Relaxed structures from a DFT study of these cases:
- H2 adsorbed on a full inhibitor layer of HCOOH (bound by HCOOH + OH* → CHO2* + H2O; 4.1 per nm²) on amorphous SiO2 with 4.1 OH per nm²
- the reaction CHO2* + H2 → HCOOH + H* at a full inhibitor layer of HCOOH (bound by HCOOH + OH* → CHO2* + H2O; 4.1 per nm²) on amorphous SiO2 with 4.1 OH per nm²

They can include metastable forms and reference structures, such as a clean host or a free molecule. Learned potentials proposed many of the starting structures, and made any amorphous part.

A slab (C6H12O66Si29), relaxed in r2SCAN+rVV10 with the first 34 atoms held:
113
Lattice="12.0481 0 0 -0.1842 12.0409 0 0 0 27.5" pbc="T T F"
H 6.495 8.504 6
H 1.397 2.37 6.221
H 5.891 4.253 6.189
H 11.44 11.547 6.235
O 0.269 11.591 6.618
O 0.771 2.226 6.933
O 8.161 3.645 7.092
H 10.633 4.226 7.212
Si 6.606 3.958 7.436
Si 6.571 8.685 7.449
Si 0.771 0.764 7.654
O 7.192 10.182 7.743
H 2.94 4.14 7.884
Si 9.444 3.98 8.027
O 5.941 2.668 8.148
O 7.549 7.546 8.092
O 5.076 8.57 8.086
O 2.237 0.405 8.21
O 6.488 5.182 8.481
O 9.145 0.083 8.704
O 11.695 0.874 8.784
O 9.067 5.368 8.81
O 3.884 10.753 8.875
O 9.703 2.679 8.951
Si 7.654 6.183 8.968
Si 7.948 10.878 9
Si 3.326 0.06 9.347
Si 10.2 1.178 9.301
Si 4.285 9.267 9.312
O 8.806 9.659 9.647
O 2.968 8.441 9.835
O 6.863 11.426 10.101
O 5.329 9.28 10.562
O 2.308 11.819 10.685
Si 3.01 4.298 9.327
O 3.029 5.895 9.438
O 4.472 1.161 9.655
Si 5.354 2.514 9.658
O 4.375 3.742 9.988
O 1.796 3.617 10.159
O 7.319 6.435 10.528
Si 2.864 7.016 10.556
O 6.531 2.62 10.776
O 10.32 1.098 10.908
O 1.411 6.789 11.242
Si 9.191 9.479 11.222
O 11.72 3.27 11.539
O 10.66 10.027 11.533
O 4.141 7.019 11.565
Si 1.289 3.317 11.672
O 9.006 7.963 11.73
Si 7.097 11.482 11.707
O 9.02 3.185 11.759
Si 10.434 2.377 11.906
Si 4.972 8.385 11.914
Si 7.584 2.45 11.987
Si 7.672 7.07 11.963
Si 1.993 0.289 12.137
O 7.908 0.868 12.09
O 8.165 10.36 12.093
O 1.954 1.926 12.209
O 0.299 11.825 12.323
O 6.407 7.94 12.52
O 1.651 4.59 12.646
Si 1.15 6.142 12.705
O 5.844 11.26 12.711
Si 11.391 10.649 12.834
O 3.981 9.221 12.875
O 8.017 5.947 13.074
O 2.753 11.584 13.225
O 11.66 6.216 13.25
O 10.678 1.877 13.417
O 0.188 9.396 13.41
O 7.06 2.836 13.471
O 1.901 7.199 13.698
Si 3.344 10.26 13.948
O 10.33 11.313 13.901
Si 5.883 11.316 14.348
Si 1.129 8.488 14.363
Si 10.204 0.768 14.475
Si 8.408 5.961 14.635
O 6.114 0.8 14.819
Si 7.264 1.923 14.802
Si 11.277 6.542 14.807
O 7.18 10.402 14.813
O 8.676 1.123 14.873
O 5.564 5.267 14.872
O 9.711 6.889 14.891
O 2.276 9.479 14.891
O 4.537 10.688 14.938
O 8.848 4.429 15.07
O 1.005 0.456 15.242
O 0.097 7.782 15.412
O 11.664 5.164 15.614
C 5.947 6.172 15.555
O 7.217 6.638 15.553
O 10.978 0.995 15.922
C 0.255 0.842 16.096
O 7.035 2.817 16.149
C 7.592 10.319 16.1
H 8.411 9.593 16.19
H 5.333 6.742 16.263
C 9.242 4.211 16.364
H 9.636 3.197 16.484
H 5.196 2.112 16.756
C 0.256 4.92 16.783
C 5.921 2.918 16.933
O 7.124 10.952 16.999
H 0.548 1.117 17.114
O 0.422 3.808 17.177
O 9.187 5.043 17.217
H 0.594 5.829 17.3
O 5.795 3.801 17.718

A slab (C6H14O66Si29), relaxed in r2SCAN+rVV10 with the first 34 atoms held:
115
Lattice="12.0481 0 0 -0.1842 12.0409 0 0 0 27.5" pbc="T T F"
H 6.495 8.504 6
H 1.397 2.37 6.221
H 5.891 4.253 6.189
H 11.44 11.547 6.235
O 0.269 11.591 6.618
O 0.771 2.226 6.933
O 8.161 3.645 7.092
H 10.633 4.226 7.212
Si 6.606 3.958 7.436
Si 6.571 8.685 7.449
Si 0.771 0.764 7.654
O 7.192 10.182 7.743
H 2.94 4.14 7.884
Si 9.444 3.98 8.027
O 5.941 2.668 8.148
O 7.549 7.546 8.092
O 5.076 8.57 8.086
O 2.237 0.405 8.21
O 6.488 5.182 8.481
O 9.145 0.083 8.704
O 11.695 0.874 8.784
O 9.067 5.368 8.81
O 3.884 10.753 8.875
O 9.703 2.679 8.951
Si 7.654 6.183 8.968
Si 7.948 10.878 9
Si 3.326 0.06 9.347
Si 10.2 1.178 9.301
Si 4.285 9.267 9.312
O 8.806 9.659 9.647
O 2.968 8.441 9.835
O 6.863 11.426 10.101
O 5.329 9.28 10.562
O 2.308 11.819 10.685
Si 3.006 4.296 9.328
O 3.015 5.894 9.437
O 4.473 1.164 9.658
Si 5.357 2.518 9.665
O 4.375 3.747 9.985
O 1.797 3.612 10.165
O 7.319 6.419 10.535
Si 2.859 7.015 10.556
O 6.518 2.638 10.808
O 10.312 1.081 10.908
Si 9.202 9.474 11.217
O 1.41 6.787 11.251
O 11.718 3.246 11.546
O 10.686 9.987 11.516
O 4.143 7.014 11.558
Si 1.286 3.307 11.675
O 8.996 7.959 11.721
Si 7.101 11.474 11.706
O 9.029 3.174 11.76
Si 10.434 2.351 11.916
Si 4.957 8.391 11.908
Si 7.588 2.457 12.01
Si 7.654 7.082 11.961
Si 1.998 0.281 12.141
O 7.88 0.871 12.104
O 8.199 10.379 12.087
O 1.953 1.918 12.216
O 0.31 11.801 12.313
O 6.4 7.976 12.502
O 1.634 4.581 12.654
Si 1.15 6.138 12.713
O 5.849 11.214 12.7
Si 11.418 10.61 12.818
O 3.954 9.215 12.863
O 7.949 6.008 13.14
O 2.766 11.587 13.229
O 11.666 6.213 13.27
O 10.675 1.842 13.425
O 0.227 9.361 13.385
O 7.145 2.849 13.527
H 4.089 3.106 13.54
H 4.43 3.768 13.55
O 1.926 7.174 13.708
Si 3.346 10.258 13.949
O 10.359 11.262 13.888
Si 5.899 11.292 14.337
Si 1.155 8.468 14.365
Si 10.235 0.709 14.479
Si 8.274 6.305 14.696
O 6.124 0.787 14.77
Si 7.317 1.862 14.816
Si 11.216 6.6 14.798
O 9.69 7.081 14.797
O 7.212 10.405 14.798
O 8.703 1.029 14.877
O 2.289 9.471 14.899
O 4.555 10.659 14.93
O 5.376 6.021 14.958
O 1.039 0.431 15.209
C 5.85 7.029 15.402
O 7.163 7.328 15.369
O 0.121 7.768 15.413
O 8.409 4.889 15.508
O 11.362 5.231 15.699
O 11.009 0.896 15.927
H 5.283 7.835 15.888
C 0.284 0.743 16.091
H 5.128 3.113 16.08
C 7.599 10.315 16.095
O 7.141 2.677 16.216
H 8.487 9.678 16.186
C 0.425 4.703 16.265
H 1.277 5.401 16.302
C 6.045 3.359 16.635
O 0.449 3.589 16.685
C 8.797 4.933 16.827
O 7.038 10.864 16.996
H 0.576 0.932 17.128
H 8.963 3.925 17.208
O 8.936 5.953 17.43
O 6.106 4.139 17.533

A slab (C6H14O66Si29), relaxed in r2SCAN+rVV10 with the first 34 atoms held:
115
Lattice="12.0481 0 0 -0.1842 12.0409 0 0 0 27.5" pbc="T T F"
H 6.495 8.504 6
H 1.397 2.37 6.221
H 5.891 4.253 6.189
H 11.44 11.547 6.235
O 0.269 11.591 6.618
O 0.771 2.226 6.933
O 8.161 3.645 7.092
H 10.633 4.226 7.212
Si 6.606 3.958 7.436
Si 6.571 8.685 7.449
Si 0.771 0.764 7.654
O 7.192 10.182 7.743
H 2.94 4.14 7.884
Si 9.444 3.98 8.027
O 5.941 2.668 8.148
O 7.549 7.546 8.092
O 5.076 8.57 8.086
O 2.237 0.405 8.21
O 6.488 5.182 8.481
O 9.145 0.083 8.704
O 11.695 0.874 8.784
O 9.067 5.368 8.81
O 3.884 10.753 8.875
O 9.703 2.679 8.951
Si 7.654 6.183 8.968
Si 7.948 10.878 9
Si 3.326 0.06 9.347
Si 10.2 1.178 9.301
Si 4.285 9.267 9.312
O 8.806 9.659 9.647
O 2.968 8.441 9.835
O 6.863 11.426 10.101
O 5.329 9.28 10.562
O 2.308 11.819 10.685
Si 3.005 4.297 9.327
O 3.015 5.895 9.435
O 4.473 1.164 9.657
Si 5.356 2.519 9.665
O 4.373 3.748 9.984
O 1.794 3.611 10.159
O 7.318 6.42 10.535
Si 2.859 7.014 10.556
O 6.515 2.637 10.808
O 10.311 1.083 10.907
Si 9.2 9.476 11.218
O 1.412 6.789 11.252
O 11.716 3.25 11.539
O 10.681 9.993 11.525
O 4.144 7.013 11.557
O 9.024 3.178 11.75
Si 1.285 3.309 11.671
O 8.994 7.961 11.722
Si 7.099 11.475 11.706
Si 10.43 2.359 11.909
Si 4.957 8.39 11.907
Si 7.586 2.458 12.008
Si 7.653 7.083 11.961
Si 1.997 0.284 12.14
O 7.878 0.871 12.105
O 8.197 10.381 12.089
O 1.954 1.92 12.208
O 0.31 11.802 12.316
O 6.4 7.976 12.504
O 1.637 4.581 12.646
Si 1.153 6.136 12.714
O 5.846 11.213 12.698
Si 11.417 10.614 12.824
O 3.952 9.213 12.862
O 7.949 6.008 13.14
O 2.76 11.586 13.232
O 11.664 6.219 13.258
O 10.661 1.853 13.418
H 4.137 3.156 13.425
O 0.222 9.364 13.394
O 7.149 2.848 13.528
H 4.454 3.827 13.469
O 1.923 7.177 13.708
Si 3.344 10.256 13.947
O 10.374 11.274 13.907
Si 5.896 11.29 14.335
Si 1.153 8.466 14.369
Si 10.238 0.726 14.481
Si 8.288 6.3 14.693
O 6.123 0.785 14.768
Si 7.316 1.859 14.815
Si 11.228 6.591 14.789
O 9.7 7.077 14.787
O 7.208 10.402 14.797
O 8.702 1.026 14.883
O 5.393 6.018 14.941
O 2.285 9.475 14.901
O 4.553 10.657 14.929
O 1.068 0.689 15.162
C 5.865 7.016 15.405
O 7.181 7.309 15.392
O 0.118 7.767 15.417
O 8.424 4.877 15.498
O 11.434 5.199 15.635
O 11.018 0.955 15.922
H 5.297 7.818 15.896
C 0.305 0.941 16.056
H 5.139 3.174 16.058
C 7.608 10.323 16.09
O 7.136 2.675 16.214
H 8.502 9.692 16.175
C 6.059 3.395 16.618
C -0.01 4.944 16.823
C 8.848 4.887 16.801
O 7.054 10.875 16.994
H 0.597 1.187 17.081
O 0.08 3.834 17.246
H 8.955 3.868 17.177
H 0.371 5.844 17.325
O 9.088 5.891 17.404
O 6.138 4.182 17.509

A slab (C6H12O66Si29), relaxed in r2SCAN+rVV10 with the first 34 atoms held:
113
Lattice="12.0481 0 0 -0.1842 12.0409 0 0 0 27.5" pbc="T T F"
H 6.495 8.504 6
H 1.397 2.37 6.221
H 5.891 4.253 6.189
H 11.44 11.547 6.235
O 0.269 11.591 6.618
O 0.771 2.226 6.933
O 8.161 3.645 7.092
H 10.633 4.226 7.212
Si 6.606 3.958 7.436
Si 6.571 8.685 7.449
Si 0.771 0.764 7.654
O 7.192 10.182 7.743
H 2.94 4.14 7.884
Si 9.444 3.98 8.027
O 5.941 2.668 8.148
O 7.549 7.546 8.092
O 5.076 8.57 8.086
O 2.237 0.405 8.21
O 6.488 5.182 8.481
O 9.145 0.083 8.704
O 11.695 0.874 8.784
O 9.067 5.368 8.81
O 3.884 10.753 8.875
O 9.703 2.679 8.951
Si 7.654 6.183 8.968
Si 7.948 10.878 9
Si 3.326 0.06 9.347
Si 10.2 1.178 9.301
Si 4.285 9.267 9.312
O 8.806 9.659 9.647
O 2.968 8.441 9.835
O 6.863 11.426 10.101
O 5.329 9.28 10.562
O 2.308 11.819 10.685
Si 3.011 4.298 9.327
O 3.03 5.895 9.438
O 4.471 1.161 9.655
Si 5.354 2.514 9.657
O 4.375 3.742 9.988
O 1.797 3.617 10.159
O 7.32 6.434 10.529
Si 2.864 7.016 10.556
O 6.532 2.619 10.773
O 10.322 1.098 10.907
O 1.411 6.789 11.242
Si 9.189 9.479 11.222
O 11.72 3.272 11.538
O 10.659 10.027 11.532
O 4.141 7.02 11.566
Si 1.289 3.318 11.671
O 9.007 7.962 11.73
Si 7.097 11.482 11.707
O 9.021 3.186 11.758
Si 10.435 2.378 11.906
Si 4.974 8.385 11.915
Si 7.586 2.449 11.984
Si 7.674 7.068 11.964
Si 1.992 0.289 12.136
O 7.912 0.868 12.087
O 8.162 10.357 12.093
O 1.953 1.927 12.209
O 0.298 11.826 12.322
O 6.409 7.939 12.52
O 1.651 4.591 12.645
Si 1.149 6.142 12.704
O 5.844 11.267 12.713
Si 11.39 10.65 12.833
O 3.985 9.223 12.877
O 8.022 5.945 13.074
O 2.752 11.584 13.224
O 11.659 6.216 13.251
O 10.68 1.878 13.416
O 0.188 9.397 13.409
O 7.058 2.835 13.466
O 1.9 7.2 13.698
Si 3.344 10.262 13.948
O 10.325 11.313 13.898
Si 1.128 8.49 14.362
Si 5.881 11.322 14.35
Si 10.203 0.768 14.472
Si 8.417 5.94 14.634
O 6.113 0.805 14.826
Si 7.263 1.927 14.799
O 5.553 5.254 14.844
Si 11.28 6.54 14.809
O 7.174 10.404 14.817
O 8.676 1.125 14.87
O 9.713 6.877 14.899
O 2.277 9.479 14.89
O 4.534 10.695 14.939
O 8.877 4.406 15.046
O 0.994 0.41 15.245
O 0.095 7.785 15.411
O 11.683 5.165 15.613
C 5.953 6.113 15.573
O 7.224 6.579 15.572
O 10.978 0.996 15.919
C 0.253 0.825 16.094
O 7.033 2.837 16.135
C 7.602 10.33 16.098
H 8.412 9.594 16.185
C 9.27 4.174 16.338
H 5.358 6.636 16.33
H 9.664 3.159 16.447
C 0.269 4.928 16.787
H 5.299 2.008 16.878
C 5.953 2.886 16.971
O 7.157 10.982 16.996
H 0.553 1.113 17.106
O 0.45 3.818 17.18
O 9.214 4.995 17.202
H 0.589 5.842 17.307
O 5.787 3.799 17.714

A slab (C5H12O64Si29), relaxed in r2SCAN+rVV10 with the first 34 atoms held:
110
Lattice="12.0481 0 0 -0.1842 12.0409 0 0 0 27.5" pbc="T T F"
H 6.495 8.504 6
H 1.397 2.37 6.221
H 5.891 4.253 6.189
H 11.44 11.547 6.235
O 0.269 11.591 6.618
O 0.771 2.226 6.933
O 8.161 3.645 7.092
H 10.633 4.226 7.212
Si 6.606 3.958 7.436
Si 6.571 8.685 7.449
Si 0.771 0.764 7.654
O 7.192 10.182 7.743
H 2.94 4.14 7.884
Si 9.444 3.98 8.027
O 5.941 2.668 8.148
O 7.549 7.546 8.092
O 5.076 8.57 8.086
O 2.237 0.405 8.21
O 6.488 5.182 8.481
O 9.145 0.083 8.704
O 11.695 0.874 8.784
O 9.067 5.368 8.81
O 3.884 10.753 8.875
O 9.703 2.679 8.951
Si 7.654 6.183 8.968
Si 7.948 10.878 9
Si 3.326 0.06 9.347
Si 10.2 1.178 9.301
Si 4.285 9.267 9.312
O 8.806 9.659 9.647
O 2.968 8.441 9.835
O 6.863 11.426 10.101
O 5.329 9.28 10.562
O 2.308 11.819 10.685
Si 3.008 4.299 9.327
O 3.027 5.895 9.441
O 4.472 1.161 9.656
Si 5.353 2.516 9.657
O 4.372 3.743 9.989
O 1.794 3.615 10.156
O 7.32 6.437 10.527
Si 2.862 7.017 10.558
O 6.529 2.629 10.775
O 10.316 1.097 10.908
O 1.409 6.792 11.244
Si 9.191 9.476 11.221
O 11.718 3.271 11.534
O 10.663 10.022 11.523
O 4.14 7.02 11.568
Si 1.287 3.317 11.669
O 9.004 7.962 11.735
Si 7.098 11.481 11.707
O 9.021 3.184 11.765
Si 10.435 2.376 11.907
Si 4.974 8.387 11.916
Si 7.582 2.455 11.985
Si 7.674 7.062 11.968
Si 1.992 0.289 12.136
O 7.896 0.873 12.091
O 8.171 10.365 12.094
O 1.954 1.928 12.207
O 0.298 11.827 12.315
O 6.409 7.939 12.519
O 1.65 4.59 12.642
Si 1.142 6.141 12.704
O 5.849 11.252 12.715
Si 11.398 10.643 12.822
O 3.981 9.224 12.874
O 8.007 5.929 13.069
O 11.652 6.215 13.244
O 2.75 11.584 13.225
O 10.692 1.869 13.412
O 0.202 9.393 13.389
O 7.049 2.849 13.469
O 1.897 7.191 13.703
Si 3.34 10.26 13.95
O 10.337 11.301 13.894
Si 1.126 8.486 14.36
Si 5.88 11.318 14.35
Si 10.212 0.756 14.463
Si 8.396 5.908 14.646
O 6.122 0.801 14.819
O 8.678 1.106 14.842
Si 7.272 1.924 14.791
Si 11.266 6.542 14.802
O 7.172 10.403 14.838
O 9.697 6.866 14.892
O 2.272 9.477 14.89
O 4.533 10.694 14.939
O 8.939 4.362 14.987
O 1.003 0.458 15.235
O 0.076 7.795 15.399
H 7.259 6.33 15.459
O 11.696 5.174 15.607
O 10.974 0.983 15.918
C 0.254 0.842 16.091
O 7.025 2.845 16.116
C 7.645 10.401 16.102
H 8.459 9.672 16.202
C 9.29 4.152 16.285
H 9.703 3.148 16.431
C 0.218 4.945 16.814
O 7.238 11.103 16.981
H 0.546 1.12 17.108
O 9.184 4.987 17.137
O 0.404 3.837 17.21
C 6.48 2.445 17.317
H 6.304 1.362 17.371
H 0.485 5.862 17.358
O 6.254 3.231 18.176
